Relaxed structures from a DFT study of an adatom of W on free-standing monolayer 2H-WTe2

They can include metastable forms and reference structures, such as a clean host or a free molecule. Learned potentials proposed many of the starting structures, and made any amorphous part.

A slab (Te72W37, charge +2, net moment 2 μB), relaxed in r2SCAN+rVV10:
109
Lattice="21.2283 0 0 -10.6142 18.3843 0 0 0 20" pbc="T T F"
Te 14.128 2.06 7.843
Te 12.348 5.126 7.839
Te 15.893 5.119 7.84
Te -3.539 8.187 7.836
Te 1.755 17.356 7.837
Te 17.68 2.05 7.858
Te 0.031 2.109 7.949
Te 7.032 2.052 7.944
Te 10.585 2.053 7.859
Te -1.776 5.104 7.924
Te 5.296 5.078 7.947
Te 8.819 5.113 7.888
Te 0.013 8.154 7.892
Te 3.548 8.158 7.917
Te 7.074 8.171 7.916
Te 10.595 8.189 7.888
Te 14.128 8.19 7.86
Te -5.317 11.242 7.879
Te -1.763 11.234 7.874
Te 1.786 11.225 7.89
Te 5.324 11.232 7.917
Te 8.863 11.258 7.95
Te 12.353 11.267 7.944
Te -3.558 14.31 7.934
Te 0.004 14.295 7.872
Te 3.56 14.296 7.896
Te -1.78 17.368 7.881
Te 5.309 17.37 7.923
Te 1.796 5.081 7.985
Te -7.09 14.319 8.016
Te 7.111 14.288 7.983
Te 8.811 17.303 7.965
Te -5.333 17.364 8.015
Te 3.499 1.975 8.086
Te 10.654 14.363 8.086
Te -8.947 17.422 8.454
W 12.364 3.089 9.643
W 14.121 6.13 9.643
W 10.628 0.003 9.657
W 14.093 0.026 9.651
W 17.684 0.082 9.718
W 19.39 3.026 9.716
W 8.845 3.073 9.693
W 15.912 3.071 9.654
W 0.005 6.139 9.725
W 7.073 6.126 9.719
W 10.604 6.134 9.674
W 17.633 6.168 9.65
W -1.776 9.181 9.668
W 1.768 9.189 9.702
W 5.306 9.193 9.718
W 8.844 9.192 9.719
W 12.374 9.187 9.693
W 15.926 9.179 9.657
W -7.052 12.217 9.733
W -3.531 12.232 9.689
W 0.009 12.252 9.676
W 3.541 12.256 9.702
W -1.743 15.324 9.689
W 1.773 15.332 9.669
W 5.304 15.313 9.727
W -3.495 18.382 9.733
W 5.293 3.071 9.797
W 3.564 6.143 9.752
W 7.074 12.229 9.753
W 10.603 12.263 9.798
W -5.284 15.307 9.808
W 20.815 0.253 9.867
W 1.752 3.093 9.86
W 8.811 15.306 9.862
W 3.712 0.007 9.967
W 12.462 15.164 9.968
Te 14.115 2.07 11.447
Te 15.878 5.125 11.448
Te 10.631 2.048 11.463
Te 7.125 2.055 11.535
Te 17.603 2.095 11.536
Te 8.862 5.111 11.499
Te 12.374 5.112 11.462
Te -1.854 5.166 11.465
Te -3.549 8.178 11.473
Te -0.019 8.195 11.503
Te 3.536 8.203 11.529
Te 7.077 8.169 11.519
Te 10.618 8.153 11.499
Te 14.156 8.153 11.462
Te -5.264 11.166 11.497
Te -1.751 11.216 11.476
Te 1.763 11.238 11.494
Te 5.278 11.219 11.53
Te 12.398 11.184 11.536
Te -3.451 14.248 11.518
Te 0.025 14.292 11.479
Te 3.508 14.303 11.501
Te -1.688 17.36 11.496
Te 1.758 17.369 11.473
Te 5.215 17.407 11.47
Te 5.333 5.139 11.564
Te 1.783 5.214 11.574
Te 8.83 11.194 11.562
Te 6.988 14.231 11.58
Te 3.566 2.093 11.683
Te -6.911 14.096 11.655
Te 10.586 14.244 11.685
Te -5.05 17.321 11.656
Te 8.506 17.272 11.741
Te -0.092 2.386 11.753
Te -8.144 16.956 12.024
W -10.321 18.216 12.164

A slab (Te72W37, charge +2, net moment 4 μB), relaxed in r2SCAN+rVV10:
109
Lattice="21.2283 0 0 -10.6142 18.3843 0 0 0 20" pbc="T T F"
Te 3.545 2.048 7.509
Te 7.075 2.048 7.496
Te 10.615 2.047 7.473
Te 14.154 2.048 7.496
Te 17.683 2.046 7.509
Te -1.776 5.105 7.506
Te 1.778 5.104 7.507
Te 5.313 5.103 7.495
Te 8.848 5.108 7.473
Te 12.382 5.108 7.473
Te 15.918 5.102 7.494
Te -3.541 8.17 7.477
Te 0.001 8.159 7.495
Te 3.544 8.17 7.478
Te 7.081 8.168 7.474
Te 10.615 8.167 7.472
Te 14.15 8.168 7.474
Te -5.309 11.231 7.475
Te -1.769 11.234 7.474
Te 1.772 11.234 7.475
Te 5.312 11.231 7.477
Te 8.852 11.232 7.496
Te 12.379 11.233 7.496
Te -7.081 14.293 7.504
Te -3.547 14.305 7.496
Te 0.002 14.3 7.473
Te 3.549 14.305 7.497
Te 7.084 14.293 7.508
Te 10.613 14.29 7.508
Te -5.304 17.371 7.503
Te -1.766 17.367 7.477
Te 1.768 17.367 7.477
Te 5.306 17.37 7.506
Te 0 2.034 7.623
Te -8.851 17.366 7.626
Te 8.853 17.367 7.625
W 3.606 0.041 9.345
W 7.093 -0.001 9.294
W 10.615 0.007 9.278
W 14.137 0.001 9.295
W 17.628 0.039 9.346
W 1.833 3.097 9.348
W 5.307 3.065 9.311
W 8.855 3.071 9.281
W 12.375 3.071 9.281
W 15.922 3.065 9.311
W 19.394 3.098 9.346
W -3.547 6.142 9.294
W 0.001 6.117 9.308
W 3.55 6.141 9.295
W 7.087 6.131 9.282
W 10.615 6.128 9.276
W 14.143 6.131 9.281
W -1.776 9.194 9.28
W 1.778 9.194 9.281
W 5.314 9.19 9.279
W 8.85 9.18 9.282
W 12.381 9.18 9.281
W 15.917 9.19 9.278
W -7.066 12.241 9.294
W -3.54 12.246 9.28
W 3.542 12.247 9.281
W 7.07 12.24 9.295
W 0.001 12.257 9.275
W 10.615 12.257 9.311
W 8.85 15.247 9.348
W 12.381 15.24 9.345
W -5.319 15.328 9.307
W -1.76 15.327 9.28
W 1.763 15.326 9.281
W 5.319 15.327 9.308
W -0.001 0.002 9.46
Te 7.104 2.049 11.091
Te 10.615 2.046 11.085
Te 14.125 2.05 11.092
Te -0.002 2.217 11.113
Te 5.328 5.127 11.094
Te 8.854 5.111 11.084
Te 12.376 5.111 11.084
Te 15.902 5.127 11.093
Te -1.797 5.173 11.124
Te 1.799 5.173 11.124
Te -3.546 8.189 11.088
Te 0.001 8.189 11.083
Te 3.548 8.189 11.089
Te 7.08 8.169 11.084
Te 10.616 8.161 11.085
Te 14.151 8.169 11.083
Te -5.295 11.218 11.089
Te -1.765 11.237 11.08
Te 1.767 11.237 11.081
Te 5.297 11.218 11.09
Te 8.84 11.206 11.093
Te 12.392 11.207 11.091
Te -7.031 14.24 11.125
Te 7.034 14.24 11.125
Te -3.522 14.29 11.08
Te 0.001 14.295 11.081
Te 3.524 14.29 11.082
Te -8.693 17.275 11.101
Te 8.697 17.278 11.113
Te -5.234 17.354 11.126
Te -1.748 17.361 11.088
Te 1.75 17.361 11.088
Te 5.236 17.355 11.126
Te 3.585 2.07 11.156
Te 17.644 2.07 11.156
Te 10.615 14.244 11.157
W -10.602 18.382 12.528

A slab (Te72W37, charge +2, net moment 6 μB), relaxed in r2SCAN+rVV10:
109
Lattice="21.2283 0 0 -10.6142 18.3843 0 0 0 20" pbc="T T F"
Te 10.618 2.047 7.447
Te 8.849 5.107 7.446
Te 12.384 5.109 7.446
Te 7.078 8.172 7.445
Te 10.618 8.172 7.444
Te 14.154 8.169 7.447
Te -5.306 11.237 7.45
Te -1.768 11.234 7.449
Te 1.77 11.236 7.448
Te 5.313 11.237 7.45
Te 0.003 14.303 7.448
Te 3.539 2.041 7.489
Te 7.07 2.048 7.471
Te 14.163 2.046 7.473
Te 17.694 2.043 7.493
Te -1.769 5.091 7.488
Te 1.771 5.093 7.486
Te 5.31 5.1 7.476
Te 15.926 5.1 7.471
Te -3.539 8.169 7.451
Te 0.004 8.157 7.475
Te 3.542 8.168 7.451
Te 8.855 11.239 7.477
Te 12.378 11.241 7.472
Te -7.087 14.303 7.491
Te -3.55 14.308 7.473
Te 3.554 14.307 7.476
Te 7.09 14.307 7.485
Te 10.619 14.304 7.485
Te -5.314 17.375 7.49
Te -1.767 17.365 7.451
Te 1.772 17.368 7.451
Te 5.322 17.375 7.486
Te 0.005 2.007 7.64
Te -8.874 17.382 7.639
Te 8.88 17.379 7.643
W 10.614 6.132 9.248
W 3.6 0.047 9.333
W 7.098 0.001 9.27
W 10.614 0.006 9.251
W 17.63 0.047 9.333
W 1.848 3.097 9.333
W 5.3 3.059 9.289
W 8.855 3.069 9.255
W 12.38 3.073 9.254
W 15.927 3.065 9.289
W 19.392 3.093 9.333
W -3.537 6.143 9.269
W 0.001 6.115 9.289
W 3.541 6.141 9.27
W 7.094 6.138 9.255
W 14.145 6.13 9.254
W -5.309 9.195 9.251
W -1.777 9.195 9.256
W 1.784 9.199 9.256
W 5.311 9.194 9.252
W 8.848 9.175 9.254
W 12.386 9.183 9.254
W -7.063 12.24 9.269
W -3.534 12.249 9.256
W 3.541 12.242 9.256
W 0 12.26 9.25
W 7.067 12.251 9.269
W 10.618 12.272 9.289
W 8.859 15.234 9.332
W 12.373 15.245 9.333
W -5.316 15.329 9.29
W -1.759 15.323 9.256
W 1.764 15.329 9.256
W 5.322 15.332 9.289
W 3.527 18.378 9.27
W 0.005 0.002 9.504
Te 10.618 2.046 11.057
Te 14.131 2.048 11.066
Te 7.103 2.05 11.068
Te 17.645 2.071 11.149
Te 5.328 5.127 11.063
Te 8.856 5.11 11.056
Te 12.377 5.113 11.056
Te 15.907 5.127 11.067
Te -1.796 5.167 11.105
Te 1.799 5.168 11.107
Te -3.545 8.189 11.063
Te 0.003 8.19 11.058
Te 3.548 8.188 11.064
Te 7.078 8.172 11.059
Te 10.618 8.164 11.057
Te 14.154 8.17 11.056
Te -5.292 11.221 11.065
Te -1.763 11.237 11.057
Te 1.766 11.239 11.058
Te 5.299 11.222 11.065
Te 8.841 11.211 11.061
Te 12.392 11.212 11.066
Te -7.036 14.242 11.102
Te 7.04 14.246 11.106
Te -3.521 14.291 11.06
Te 0.003 14.297 11.058
Te 3.526 14.29 11.056
Te -5.235 17.361 11.103
Te -1.747 17.361 11.064
Te 1.752 17.364 11.064
Te 5.243 17.361 11.107
Te 3.587 2.069 11.152
Te 0.005 2.254 11.158
Te 10.618 14.248 11.154
Te -8.659 17.257 11.16
Te 8.669 17.256 11.153
W 0.003 0.001 12.556

A slab (Te72W37, net moment 6 μB), relaxed in r2SCAN+rVV10:
109
Lattice="21.2283 0 0 -10.6142 18.3843 0 0 0 20" pbc="T T F"
Te 3.539 2.044 7.317
Te 7.074 2.044 7.309
Te 10.615 2.043 7.298
Te 14.157 2.044 7.309
Te 17.691 2.044 7.317
Te -1.769 5.099 7.319
Te 1.772 5.099 7.319
Te 5.307 5.104 7.309
Te 8.846 5.107 7.297
Te 12.384 5.107 7.297
Te 15.924 5.105 7.308
Te -3.536 8.172 7.3
Te 0.002 8.163 7.312
Te 3.539 8.171 7.301
Te 7.077 8.171 7.299
Te 10.616 8.171 7.296
Te 14.154 8.172 7.299
Te -5.306 11.236 7.3
Te -1.768 11.236 7.302
Te 1.771 11.236 7.302
Te 5.309 11.236 7.3
Te 8.849 11.238 7.309
Te 12.382 11.238 7.309
Te -7.083 14.302 7.319
Te -3.545 14.304 7.313
Te 0.001 14.3 7.301
Te 3.547 14.304 7.313
Te 7.086 14.302 7.319
Te 10.615 14.298 7.316
Te -5.313 17.369 7.319
Te -1.768 17.364 7.301
Te 1.771 17.364 7.301
Te 5.315 17.369 7.318
Te 0.001 2.022 7.392
Te -8.863 17.374 7.393
Te 8.865 17.374 7.393
W 3.567 0.026 9.135
W 7.085 -0.001 9.107
W 10.615 0.001 9.099
W 14.145 -0.001 9.107
W 17.663 0.026 9.135
W 1.805 3.076 9.135
W 5.307 3.065 9.114
W 8.85 3.067 9.099
W 12.381 3.068 9.099
W 15.924 3.065 9.113
W 19.425 3.076 9.135
W -3.54 6.138 9.107
W 0.002 6.122 9.117
W 3.543 6.137 9.107
W 7.081 6.13 9.099
W 10.616 6.129 9.096
W 14.15 6.13 9.099
W -5.305 9.194 9.099
W -1.771 9.194 9.102
W 1.774 9.195 9.102
W 5.308 9.193 9.099
W 8.848 9.188 9.099
W 12.383 9.188 9.099
W -7.068 12.25 9.107
W 7.071 12.25 9.107
W -3.538 12.253 9.102
W 0.002 12.258 9.1
W 3.541 12.253 9.102
W 10.616 12.258 9.114
W -5.313 15.325 9.118
W -1.765 15.323 9.102
W 1.767 15.324 9.102
W 5.315 15.325 9.118
W 8.855 15.283 9.135
W 12.376 15.283 9.135
W 0.001 0.001 9.215
Te 7.088 2.047 10.903
Te 10.615 2.044 10.898
Te 14.143 2.047 10.902
Te 3.563 2.057 10.945
Te 17.668 2.058 10.945
Te -1.782 5.133 10.92
Te 1.785 5.133 10.921
Te 5.317 5.115 10.903
Te 8.85 5.109 10.897
Te 12.381 5.109 10.897
Te 15.914 5.116 10.903
Te -3.54 8.179 10.903
Te 0.001 8.178 10.902
Te 3.543 8.179 10.903
Te 7.078 8.171 10.898
Te 10.616 8.167 10.898
Te 14.153 8.171 10.897
Te -5.301 11.229 10.904
Te -1.766 11.237 10.9
Te 1.769 11.237 10.901
Te 5.304 11.229 10.904
Te 8.844 11.224 10.903
Te 12.387 11.224 10.903
Te -7.061 14.274 10.921
Te -3.532 14.297 10.902
Te 0.001 14.298 10.901
Te 3.534 14.297 10.901
Te 7.063 14.274 10.921
Te 10.615 14.272 10.945
Te -5.277 17.364 10.922
Te -1.76 17.363 10.903
Te 1.762 17.363 10.904
Te 5.279 17.364 10.921
Te 0.001 2.145 10.971
Te -8.757 17.313 10.97
Te 8.758 17.313 10.97
W 0.001 0 12.704

A slab (Te72W37, net moment 6 μB), relaxed in r2SCAN+rVV10:
109
Lattice="21.2283 0 0 -10.6142 18.3843 0 0 0 20" pbc="T T F"
Te 8.846 5.108 7.147
Te 7.076 8.174 7.146
Te 10.616 8.174 7.146
Te 0 2.042 7.18
Te 3.543 2.041 7.154
Te 7.079 2.041 7.151
Te 10.614 2.041 7.151
Te 14.15 2.04 7.154
Te 17.694 2.041 7.183
Te -1.769 5.099 7.17
Te 1.769 5.111 7.153
Te 5.307 5.107 7.15
Te 12.385 5.107 7.151
Te 15.922 5.111 7.154
Te -3.536 8.166 7.163
Te -0.001 8.166 7.164
Te 3.537 8.174 7.152
Te 14.155 8.174 7.152
Te -5.304 11.236 7.158
Te -1.768 11.234 7.162
Te 1.767 11.236 7.158
Te 5.304 11.237 7.151
Te 8.845 11.239 7.153
Te 12.387 11.237 7.152
Te -7.077 14.303 7.165
Te -3.537 14.299 7.161
Te 0.001 14.299 7.161
Te 3.541 14.304 7.165
Te 7.072 14.299 7.154
Te 10.62 14.299 7.153
Te -8.849 17.367 7.168
Te -5.309 17.364 7.163
Te -1.767 17.361 7.159
Te 1.774 17.364 7.164
Te 5.315 17.368 7.169
Te 8.847 17.366 7.183
W 1.789 3.076 8.948
W 8.847 3.066 8.948
W 7.078 6.132 8.945
W 10.614 6.132 8.945
W 5.309 9.194 8.949
W 8.846 9.192 8.946
W 12.383 9.193 8.949
W 8.847 15.298 8.95
W 0.009 -0.002 8.98
W 3.536 0.002 8.963
W 7.079 0.004 8.956
W 10.614 0.003 8.956
W 14.157 0.002 8.964
W -1.766 3.068 8.983
W 5.314 3.064 8.95
W 12.38 3.063 8.951
W 15.903 3.075 8.95
W 0.002 6.122 8.964
W 3.539 6.132 8.95
W 14.153 6.133 8.951
W 17.69 6.123 8.964
W -5.308 9.193 8.956
W -1.769 9.192 8.961
W 1.771 9.193 8.956
W -7.075 12.254 8.957
W -3.537 12.256 8.96
W 0.001 12.257 8.96
W 3.539 12.254 8.956
W 7.071 12.256 8.951
W 10.619 12.256 8.951
W -8.848 15.323 8.964
W -5.304 15.321 8.961
W -1.768 15.32 8.96
W 1.768 15.321 8.961
W 5.313 15.325 8.964
W 7.072 18.382 8.984
Te 5.312 5.11 10.745
Te 8.846 5.111 10.744
Te 12.38 5.11 10.746
Te 7.079 8.172 10.746
Te 10.613 8.172 10.746
Te 8.845 11.233 10.745
Te 0.012 2.047 10.785
Te 3.549 2.05 10.756
Te 7.081 2.048 10.752
Te 10.612 2.047 10.752
Te 14.144 2.049 10.757
Te 17.683 2.048 10.786
Te -1.768 5.114 10.774
Te 1.78 5.111 10.758
Te 15.912 5.112 10.758
Te -3.54 8.171 10.758
Te 0.003 8.171 10.757
Te 3.543 8.172 10.751
Te 14.148 8.173 10.751
Te -5.307 11.234 10.757
Te -1.768 11.235 10.759
Te 1.771 11.234 10.757
Te 5.308 11.231 10.753
Te 12.383 11.232 10.752
Te -7.075 14.297 10.757
Te -3.536 14.299 10.76
Te 0 14.299 10.76
Te 3.539 14.297 10.757
Te 7.077 14.29 10.758
Te 10.615 14.29 10.758
Te -8.836 17.36 10.774
Te -5.303 17.366 10.757
Te -1.768 17.365 10.756
Te 1.767 17.366 10.758
Te 5.301 17.361 10.776
Te 8.848 17.354 10.784
W 19.453 1.022 12.854

A slab (Te72W37, net moment 4 μB), relaxed in r2SCAN+rVV10:
109
Lattice="21.2283 0 0 -10.6142 18.3843 0 0 0 20" pbc="T T F"
Te 7.063 2.045 7.55
Te 10.611 2.042 7.521
Te 8.843 5.106 7.521
Te 12.38 5.106 7.517
Te 15.922 5.095 7.55
Te -3.539 8.168 7.522
Te -0.001 8.153 7.548
Te 3.536 8.167 7.527
Te 7.074 8.169 7.521
Te 10.611 8.17 7.519
Te 14.149 8.17 7.522
Te -5.31 11.235 7.524
Te -1.771 11.233 7.526
Te 1.768 11.233 7.524
Te 5.307 11.235 7.525
Te 12.373 11.241 7.549
Te -3.554 14.306 7.546
Te -0.002 14.299 7.524
Te -1.773 17.362 7.526
Te 1.769 17.363 7.523
Te 3.531 2.038 7.573
Te 14.161 2.044 7.553
Te 17.692 2.039 7.568
Te -1.77 5.087 7.573
Te 1.766 5.085 7.573
Te 5.301 5.094 7.553
Te 8.851 11.243 7.555
Te -7.095 14.309 7.576
Te 3.551 14.306 7.551
Te 7.091 14.309 7.572
Te 10.613 14.303 7.571
Te -5.328 17.371 7.576
Te 5.322 17.37 7.571
Te -0.002 1.987 7.762
Te -8.894 17.388 7.759
Te 8.892 17.39 7.767
W 10.614 -0.001 9.321
W 8.851 3.069 9.326
W 12.37 3.072 9.325
W -3.545 6.149 9.341
W 3.538 6.146 9.344
W 7.084 6.133 9.326
W 10.614 6.127 9.318
W 14.138 6.13 9.324
W -5.307 9.191 9.32
W -1.779 9.194 9.328
W 1.773 9.197 9.329
W 5.307 9.191 9.323
W 8.844 9.177 9.326
W 12.378 9.181 9.325
W -7.064 12.238 9.342
W -3.54 12.249 9.328
W 3.535 12.244 9.329
W 7.056 12.245 9.344
W 0 12.255 9.322
W -1.765 15.321 9.328
W 1.758 15.325 9.328
W -3.52 18.379 9.343
W 3.517 18.373 9.342
W 3.611 0.063 9.422
W 17.602 0.067 9.42
W 1.863 3.1 9.422
W 5.296 3.056 9.367
W 15.931 3.058 9.365
W 19.358 3.1 9.42
W -0.002 6.121 9.369
W 10.616 12.267 9.367
W 8.859 15.212 9.421
W 12.363 15.22 9.421
W -5.311 15.32 9.369
W 5.314 15.324 9.369
W 0.008 -0.001 9.654
Te 7.101 2.047 11.137
Te 10.612 2.041 11.124
Te 14.124 2.047 11.132
Te 5.322 5.125 11.135
Te 8.851 5.11 11.123
Te 12.374 5.11 11.125
Te 15.901 5.127 11.134
Te -3.548 8.19 11.134
Te -0.002 8.193 11.133
Te 3.544 8.19 11.133
Te 7.074 8.17 11.126
Te 10.612 8.161 11.124
Te 14.15 8.17 11.121
Te -5.295 11.217 11.133
Te -1.767 11.236 11.124
Te 1.763 11.236 11.128
Te 5.292 11.217 11.135
Te 8.835 11.209 11.133
Te 12.39 11.207 11.136
Te -3.519 14.285 11.135
Te -0.002 14.293 11.126
Te 3.516 14.287 11.131
Te -1.749 17.358 11.132
Te 1.746 17.359 11.134
Te 3.589 2.072 11.245
Te 17.634 2.074 11.244
Te -1.806 5.176 11.179
Te 1.799 5.174 11.182
Te -7.035 14.232 11.177
Te 7.031 14.236 11.183
Te 10.613 14.236 11.245
Te -5.231 17.357 11.179
Te 5.228 17.357 11.182
Te -0.007 2.312 11.278
Te -8.602 17.218 11.294
Te 8.612 17.232 11.272
W -10.606 18.38 12.483

A slab (Te72W37, net moment 2 μB), relaxed in r2SCAN+rVV10:
109
Lattice="21.2283 0 0 -10.6142 18.3843 0 0 0 20" pbc="T T F"
Te 8.597 17.222 7.709
Te 14.123 2.04 8.123
Te 12.335 5.086 8.129
Te 15.891 5.098 8.093
Te 10.571 8.14 8.129
Te -3.537 8.19 8.069
Te 14.122 8.154 8.086
Te -5.29 11.226 8.07
Te -1.748 11.247 8.109
Te 1.784 11.237 8.144
Te 8.827 11.212 8.123
Te 12.359 11.214 8.091
Te 0.009 14.312 8.144
Te 3.537 14.299 8.122
Te 7.083 14.267 8.148
Te 10.564 2.037 8.182
Te 0.004 2.109 8.231
Te 17.726 2.078 8.171
Te -1.762 5.142 8.175
Te 1.764 5.095 8.225
Te 8.782 5.071 8.194
Te 3.536 8.142 8.201
Te 7.045 8.131 8.181
Te 0.017 8.171 8.154
Te 5.3 11.221 8.152
Te -7.042 14.287 8.175
Te -3.529 14.314 8.151
Te 10.662 14.314 8.172
Te -8.779 17.331 8.217
Te -5.32 17.365 8.226
Te -1.794 17.376 8.2
Te 1.753 17.365 8.151
Te 5.283 17.386 8.151
Te 6.986 2.03 8.259
Te 5.25 5.037 8.26
Te 3.398 1.963 8.455
W 10.286 18.181 9.553
W 14.122 0.027 9.946
W 12.371 3.058 9.944
W 15.881 3.071 9.918
W 10.585 6.111 9.946
W 14.126 6.119 9.897
W 17.629 6.182 9.888
W -1.786 9.207 9.906
W 8.832 9.185 9.944
W 12.363 9.176 9.897
W 15.911 9.186 9.868
W -3.534 12.236 9.905
W 7.085 12.22 9.946
W 10.601 12.217 9.917
W 14.166 12.175 9.887
W 0.009 12.261 9.93
W 3.545 12.276 9.945
W 1.789 15.318 9.945
W 5.299 15.315 9.915
W 8.867 15.447 9.865
W 7.198 18.344 9.866
W 8.808 3.041 10.01
W -1.771 3.149 10.02
W 3.509 6.129 10.04
W 7.038 6.109 10.01
W 0.006 6.168 9.998
W 1.764 9.216 9.962
W 5.304 9.202 9.974
W -8.771 15.285 10.018
W -5.268 15.304 9.996
W -1.753 15.305 9.961
W -3.551 18.362 10.039
W 0.007 18.376 9.974
W 5.26 3.037 10.105
W 1.625 3.232 10.196
W -7.01 18.175 10.195
W 0.977 0.56 11.336
Te 17.661 2.018 11.695
Te 14.145 2.054 11.749
Te 12.377 5.11 11.727
Te 15.889 5.12 11.702
Te -1.88 5.266 11.737
Te -3.576 8.207 11.695
Te 10.614 8.164 11.725
Te 14.143 8.166 11.68
Te -5.295 11.185 11.693
Te -1.77 11.235 11.713
Te 8.851 11.224 11.748
Te 12.379 11.201 11.703
Te 1.773 11.265 11.746
Te -6.995 14.124 11.733
Te 0.027 14.288 11.745
Te 3.564 14.315 11.748
Te 7.124 14.337 11.677
Te 10.579 14.288 11.691
Te 5.363 17.386 11.675
Te 10.623 2.037 11.77
Te 8.839 5.104 11.783
Te -0.035 8.242 11.751
Te 3.533 8.224 11.784
Te 7.075 8.182 11.771
Te 5.309 11.26 11.759
Te -3.494 14.233 11.752
Te -1.726 17.332 11.783
Te 1.791 17.352 11.76
Te 8.992 17.448 11.774
Te 3.448 1.991 11.92
Te 7.074 2.017 11.853
Te 5.284 5.118 11.852
Te 1.75 5.288 11.926
Te -5.161 17.257 11.921
Te -0.209 2.641 12.284
Te -8.43 16.88 12.291

A slab (Te72W37, charge +1, net moment 5 μB), relaxed in r2SCAN+rVV10:
109
Lattice="21.2283 0 0 -10.6142 18.3843 0 0 0 20" pbc="T T F"
Te 3.538 2.043 7.499
Te 7.071 2.048 7.477
Te 10.615 2.046 7.454
Te 14.16 2.047 7.479
Te 17.693 2.043 7.498
Te -1.77 5.094 7.496
Te 1.773 5.095 7.495
Te 5.309 5.1 7.477
Te 8.847 5.108 7.453
Te 12.384 5.108 7.452
Te 15.922 5.1 7.477
Te -3.538 8.169 7.457
Te 0.001 8.157 7.478
Te 3.541 8.17 7.459
Te 7.08 8.17 7.454
Te 10.616 8.17 7.452
Te 14.152 8.17 7.455
Te -5.308 11.235 7.457
Te -1.769 11.235 7.458
Te 1.772 11.235 7.457
Te 5.311 11.235 7.457
Te 8.853 11.239 7.479
Te 12.378 11.238 7.476
Te -7.088 14.304 7.496
Te -3.55 14.307 7.478
Te 0.001 14.301 7.456
Te 3.553 14.308 7.48
Te 7.09 14.304 7.494
Te 10.615 14.3 7.498
Te -5.316 17.373 7.495
Te -1.769 17.366 7.458
Te 1.771 17.367 7.457
Te 5.318 17.373 7.495
Te 0.001 2.007 7.64
Te -8.876 17.382 7.639
Te 8.878 17.382 7.642
W 3.596 0.044 9.336
W 7.093 0.001 9.274
W 10.616 0.004 9.256
W 14.137 -0.002 9.274
W 17.632 0.046 9.336
W 1.836 3.093 9.336
W 5.306 3.064 9.293
W 8.854 3.071 9.259
W 12.376 3.072 9.259
W 15.927 3.064 9.293
W 19.393 3.091 9.336
W -3.545 6.144 9.274
W 0.002 6.119 9.293
W 3.547 6.143 9.274
W 7.086 6.132 9.259
W 10.617 6.129 9.253
W 14.144 6.13 9.259
W -5.307 9.192 9.256
W -1.775 9.195 9.261
W 1.777 9.196 9.261
W 5.312 9.192 9.256
W 8.849 9.181 9.259
W 12.381 9.183 9.259
W -7.066 12.242 9.274
W -3.539 12.25 9.261
W 3.541 12.248 9.261
W 7.067 12.244 9.274
W 0.002 12.258 9.256
W 10.617 12.261 9.293
W 8.856 15.246 9.336
W 12.373 15.249 9.336
W -5.314 15.327 9.293
W -1.762 15.325 9.261
W 1.763 15.327 9.261
W 5.32 15.327 9.294
W 0.003 0.001 9.5
Te 10.615 2.045 11.06
Te 3.585 2.07 11.148
Te 7.102 2.05 11.071
Te 14.129 2.05 11.069
Te 17.646 2.07 11.15
Te 5.327 5.126 11.07
Te 8.854 5.112 11.059
Te 12.377 5.112 11.06
Te 15.905 5.126 11.071
Te -1.798 5.168 11.104
Te 1.8 5.168 11.105
Te -3.545 8.189 11.067
Te 0.001 8.19 11.064
Te 3.547 8.189 11.066
Te 7.079 8.17 11.06
Te 10.616 8.163 11.06
Te 14.152 8.17 11.058
Te -5.295 11.22 11.067
Te -1.765 11.238 11.059
Te 1.767 11.238 11.06
Te 5.298 11.22 11.068
Te 8.84 11.21 11.069
Te 12.391 11.21 11.071
Te -7.038 14.243 11.104
Te 7.04 14.243 11.106
Te 10.615 14.246 11.15
Te -3.522 14.291 11.064
Te 0.001 14.296 11.06
Te 3.524 14.291 11.062
Te -5.239 17.36 11.105
Te -1.749 17.362 11.066
Te 1.751 17.362 11.067
Te 5.241 17.36 11.106
Te 0.001 2.255 11.161
Te -8.66 17.257 11.162
Te 8.664 17.258 11.158
W 0.003 0.001 12.548
